Relaxed surfaces of Ir5PdRhMn5Cr (I4mm)

Miller indices refer to the conventional cell with roughly a = 2.7 Å, c = 47.7 Å. A slab's termination, or an adsorbate's site, needn't be the most stable one. Unless it was free, the lattice is the bulk crystal's, which may come from another functional.

A (001) slab (2 Cr, 10 Ir, 10 Mn, 2 Pd and 2 Rh atoms), relaxed in r2SCAN with the first 14 atoms held:
26
Lattice="3.8704 0 0 0 3.8732 0 0 0 36.32" pbc="T T F"
Pd 0 0 5.991
Pd 1.935 1.937 5.991
Mn 1.935 0 7.799
Mn 0 1.937 7.799
Ir 0 0 9.657
Ir 1.935 1.937 9.657
Mn 1.935 0 11.446
Mn 0 1.937 11.446
Ir 0 0 13.246
Ir 1.935 1.937 13.246
Mn 1.935 0 15.064
Mn 0 1.937 15.064
Ir 0 0 16.888
Ir 1.935 1.937 16.888
Cr 1.935 0 18.697
Cr 0 1.937 18.697
Rh 0 0 20.57
Rh 1.935 1.937 20.57
Ir 1.935 0 22.471
Ir 0 1.937 22.471
Mn 0 0 24.27
Mn 1.935 1.937 24.27
Ir 1.935 0 26.097
Ir 0 1.937 26.097
Mn 0 0 27.827
Mn 1.935 1.937 27.827

A (001) slab with N added as an adsorbate (8 Cr, 40 Ir, 40 Mn, 1 N, 8 Pd and 8 Rh atoms), relaxed in r2SCAN with the first 56 atoms held:
105
Lattice="0 7.7465 0 -7.7407 -3.8732 0 0 0 36.32" pbc="T T F"
Pd -5.806 -1.937 5.991
Pd -3.87 0 5.991
Pd 0 0 5.991
Pd -5.806 1.937 5.991
Pd -1.935 1.937 5.991
Pd -3.87 3.873 5.991
Pd 0 3.873 5.991
Pd -1.935 5.81 5.991
Mn -3.87 -1.937 7.799
Mn -5.806 0 7.799
Mn -1.935 0 7.799
Mn -3.87 1.937 7.799
Mn 0 1.937 7.799
Mn -5.806 3.873 7.799
Mn -1.935 3.873 7.799
Mn 0 5.81 7.799
Ir -5.806 -1.937 9.657
Ir -3.87 0 9.657
Ir 0 0 9.657
Ir -5.806 1.937 9.657
Ir -1.935 1.937 9.657
Ir -3.87 3.873 9.657
Ir 0 3.873 9.657
Ir -1.935 5.81 9.657
Mn -3.87 -1.937 11.446
Mn -5.806 0 11.446
Mn -1.935 0 11.446
Mn -3.87 1.937 11.446
Mn 0 1.937 11.446
Mn -5.806 3.873 11.446
Mn -1.935 3.873 11.446
Mn 0 5.81 11.446
Ir -5.806 -1.937 13.246
Ir -3.87 0 13.246
Ir 0 0 13.246
Ir -5.806 1.937 13.246
Ir -1.935 1.937 13.246
Ir -3.87 3.873 13.246
Ir 0 3.873 13.246
Ir -1.935 5.81 13.246
Mn -3.87 -1.937 15.064
Mn -5.806 0 15.064
Mn -1.935 0 15.064
Mn -3.87 1.937 15.064
Mn 0 1.937 15.064
Mn -5.806 3.873 15.064
Mn -1.935 3.873 15.064
Mn 0 5.81 15.064
Ir -5.806 -1.937 16.888
Ir -3.87 0 16.888
Ir 0 0 16.888
Ir -5.806 1.937 16.888
Ir -1.935 1.937 16.888
Ir -3.87 3.873 16.888
Ir 0 3.873 16.888
Ir -1.935 5.81 16.888
Cr -7.74 -1.937 18.699
Cr -3.871 -1.936 18.699
Cr -5.806 0 18.7
Cr -1.935 0 18.699
Cr -7.74 1.937 18.699
Cr -3.871 1.936 18.699
Cr -5.805 3.873 18.7
Cr -1.935 3.873 18.698
Rh -5.806 -1.937 20.571
Rh -3.87 0 20.572
Rh 0 0 20.572
Rh -5.806 1.936 20.571
Rh -1.935 1.934 20.57
Rh -3.868 3.873 20.569
Rh -0.003 3.873 20.569
Rh -1.935 5.811 20.57
Ir -5.806 -0.001 22.475
Ir -1.935 -0.001 22.47
Ir -3.871 1.939 22.474
Ir 0.001 1.939 22.474
Ir -5.805 3.873 22.475
Ir -1.935 3.873 22.476
Ir -3.871 5.806 22.474
Ir 0.001 5.806 22.474
Mn -5.806 -1.937 24.274
Mn -7.737 -0.001 24.279
Mn -3.873 -0.001 24.267
Mn -5.806 1.936 24.274
Mn -1.935 1.943 24.269
Mn -7.738 3.872 24.267
Mn -3.874 3.872 24.279
Mn -1.935 5.802 24.269
Ir -1.935 -0.001 26.015
Ir -7.738 -1.933 26.086
Ir -5.788 -0.001 26.118
Ir -7.738 1.931 26.086
Ir -3.873 1.94 26.086
Ir -5.823 3.872 26.118
Ir -1.935 3.872 26.128
Ir -3.873 5.805 26.086
Mn -5.806 -1.938 27.841
Mn -5.806 1.936 27.841
Mn -3.86 3.872 27.835
Mn -0.01 3.872 27.835
Mn -3.861 -0.001 27.868
Mn -0.01 -0.001 27.868
Mn -1.935 1.919 27.856
Mn -1.935 5.825 27.856
N -1.935 -0.002 28.337

A (001) slab with O added as an adsorbate (8 Cr, 40 Ir, 40 Mn, 1 O, 8 Pd and 8 Rh atoms, net moment 0.1 μB), relaxed in r2SCAN with the first 56 atoms held:
105
Lattice="0 7.7465 0 -7.7407 -3.8732 0 0 0 36.32" pbc="T T F"
Pd -5.806 -1.937 5.991
Pd -3.87 0 5.991
Pd 0 0 5.991
Pd -5.806 1.937 5.991
Pd -1.935 1.937 5.991
Pd -3.87 3.873 5.991
Pd 0 3.873 5.991
Pd -1.935 5.81 5.991
Mn -3.87 -1.937 7.799
Mn -5.806 0 7.799
Mn -1.935 0 7.799
Mn -3.87 1.937 7.799
Mn 0 1.937 7.799
Mn -5.806 3.873 7.799
Mn -1.935 3.873 7.799
Mn 0 5.81 7.799
Ir -5.806 -1.937 9.657
Ir -3.87 0 9.657
Ir 0 0 9.657
Ir -5.806 1.937 9.657
Ir -1.935 1.937 9.657
Ir -3.87 3.873 9.657
Ir 0 3.873 9.657
Ir -1.935 5.81 9.657
Mn -3.87 -1.937 11.446
Mn -5.806 0 11.446
Mn -1.935 0 11.446
Mn -3.87 1.937 11.446
Mn 0 1.937 11.446
Mn -5.806 3.873 11.446
Mn -1.935 3.873 11.446
Mn 0 5.81 11.446
Ir -5.806 -1.937 13.246
Ir -3.87 0 13.246
Ir 0 0 13.246
Ir -5.806 1.937 13.246
Ir -1.935 1.937 13.246
Ir -3.87 3.873 13.246
Ir 0 3.873 13.246
Ir -1.935 5.81 13.246
Mn -3.87 -1.937 15.064
Mn -5.806 0 15.064
Mn -1.935 0 15.064
Mn -3.87 1.937 15.064
Mn 0 1.937 15.064
Mn -5.806 3.873 15.064
Mn -1.935 3.873 15.064
Mn 0 5.81 15.064
Ir -5.806 -1.937 16.888
Ir -3.87 0 16.888
Ir 0 0 16.888
Ir -5.806 1.937 16.888
Ir -1.935 1.937 16.888
Ir -3.87 3.873 16.888
Ir 0 3.873 16.888
Ir -1.935 5.81 16.888
Cr -3.871 -1.936 18.696
Cr -5.805 0 18.696
Cr -1.936 0.001 18.696
Cr -3.869 1.937 18.696
Cr 0 1.937 18.696
Cr -5.805 3.874 18.696
Cr -1.936 3.873 18.696
Cr 0 5.81 18.696
Rh -5.805 -1.936 20.569
Rh -3.87 0 20.566
Rh 0 0.006 20.567
Rh -5.809 1.937 20.562
Rh -1.936 1.937 20.569
Rh -3.87 3.874 20.566
Rh 0 3.868 20.567
Rh -1.932 5.81 20.562
Ir -5.802 0.006 22.468
Ir -1.939 -0.005 22.468
Ir -3.876 1.937 22.47
Ir 0 1.937 22.473
Ir -5.802 3.868 22.468
Ir -1.939 3.88 22.468
Ir -3.864 5.811 22.47
Ir 0 5.811 22.467
Mn -5.777 -1.936 24.25
Mn -3.87 0.001 24.281
Mn -5.798 1.937 24.287
Mn -1.964 1.937 24.25
Mn -3.87 3.874 24.281
Mn 0 3.91 24.257
Mn -1.943 5.811 24.287
Mn 0 7.712 24.257
Ir 0 1.938 25.91
Ir -3.895 -1.936 26.142
Ir -5.814 -0.004 26.097
Ir -1.927 0.005 26.097
Ir -3.846 1.937 26.142
Ir -5.814 3.879 26.097
Ir -1.927 3.869 26.097
Ir 0 5.81 26.152
Mn -3.87 0.001 27.845
Mn -5.816 1.937 27.84
Mn -3.87 3.874 27.845
Mn -1.925 5.81 27.84
Mn -5.896 -1.936 27.879
Mn 0 0.083 27.877
Mn -1.844 1.937 27.879
Mn 0 3.791 27.88
O 0 1.94 28.786

A (001) slab (8 Cr, 40 Ir, 40 Mn, 8 Pd and 8 Rh atoms), relaxed in r2SCAN with the first 56 atoms held:
104
Lattice="0 7.7465 0 -7.7407 -3.8732 0 0 0 36.32" pbc="T T F"
Pd -5.806 -1.937 5.991
Pd -3.87 0 5.991
Pd 0 0 5.991
Pd -5.806 1.937 5.991
Pd -1.935 1.937 5.991
Pd -3.87 3.873 5.991
Pd 0 3.873 5.991
Pd -1.935 5.81 5.991
Mn -3.87 -1.937 7.799
Mn -5.806 0 7.799
Mn -1.935 0 7.799
Mn -3.87 1.937 7.799
Mn 0 1.937 7.799
Mn -5.806 3.873 7.799
Mn -1.935 3.873 7.799
Mn 0 5.81 7.799
Ir -5.806 -1.937 9.657
Ir -3.87 0 9.657
Ir 0 0 9.657
Ir -5.806 1.937 9.657
Ir -1.935 1.937 9.657
Ir -3.87 3.873 9.657
Ir 0 3.873 9.657
Ir -1.935 5.81 9.657
Mn -3.87 -1.937 11.446
Mn -5.806 0 11.446
Mn -1.935 0 11.446
Mn -3.87 1.937 11.446
Mn 0 1.937 11.446
Mn -5.806 3.873 11.446
Mn -1.935 3.873 11.446
Mn 0 5.81 11.446
Ir -5.806 -1.937 13.246
Ir -3.87 0 13.246
Ir 0 0 13.246
Ir -5.806 1.937 13.246
Ir -1.935 1.937 13.246
Ir -3.87 3.873 13.246
Ir 0 3.873 13.246
Ir -1.935 5.81 13.246
Mn -3.87 -1.937 15.064
Mn -5.806 0 15.064
Mn -1.935 0 15.064
Mn -3.87 1.937 15.064
Mn 0 1.937 15.064
Mn -5.806 3.873 15.064
Mn -1.935 3.873 15.064
Mn 0 5.81 15.064
Ir -5.806 -1.937 16.888
Ir -3.87 0 16.888
Ir 0 0 16.888
Ir -5.806 1.937 16.888
Ir -1.935 1.937 16.888
Ir -3.87 3.873 16.888
Ir 0 3.873 16.888
Ir -1.935 5.81 16.888
Cr -3.871 -1.936 18.697
Cr -5.805 0.001 18.697
Cr -1.935 0 18.697
Cr -3.869 1.937 18.697
Cr 0 1.937 18.698
Cr -5.805 3.873 18.697
Cr -1.935 3.874 18.697
Cr 0 5.81 18.697
Rh -5.805 -1.936 20.567
Rh -3.87 0 20.567
Rh 0 0.003 20.566
Rh -5.808 1.937 20.566
Rh -1.935 1.937 20.567
Rh -3.87 3.874 20.567
Rh 0 3.871 20.566
Rh -1.933 5.81 20.566
Ir -3.87 -1.936 22.471
Ir -5.805 0.001 22.47
Ir -1.935 0.001 22.47
Ir -3.87 1.937 22.471
Ir 0 1.937 22.469
Ir -5.805 3.874 22.47
Ir -1.935 3.874 22.47
Ir 0 5.811 22.471
Mn -5.804 -1.936 24.263
Mn -3.87 0.001 24.264
Mn 0 -0.001 24.263
Mn -5.805 1.937 24.264
Mn -1.937 1.937 24.263
Mn -3.87 3.874 24.264
Mn 0 3.876 24.263
Mn -1.935 5.811 24.264
Ir -3.871 -1.936 26.093
Ir -5.806 0.001 26.091
Ir -1.935 0 26.091
Ir -3.869 1.937 26.093
Ir 0 1.938 26.083
Ir -5.806 3.874 26.091
Ir -1.935 3.874 26.091
Ir 0 5.81 26.092
Mn -5.809 -1.936 27.822
Mn -3.87 0.001 27.822
Mn 0 0.006 27.82
Mn -5.809 1.937 27.821
Mn -1.931 1.937 27.822
Mn -3.87 3.874 27.822
Mn 0 3.868 27.823
Mn -1.932 5.81 27.821
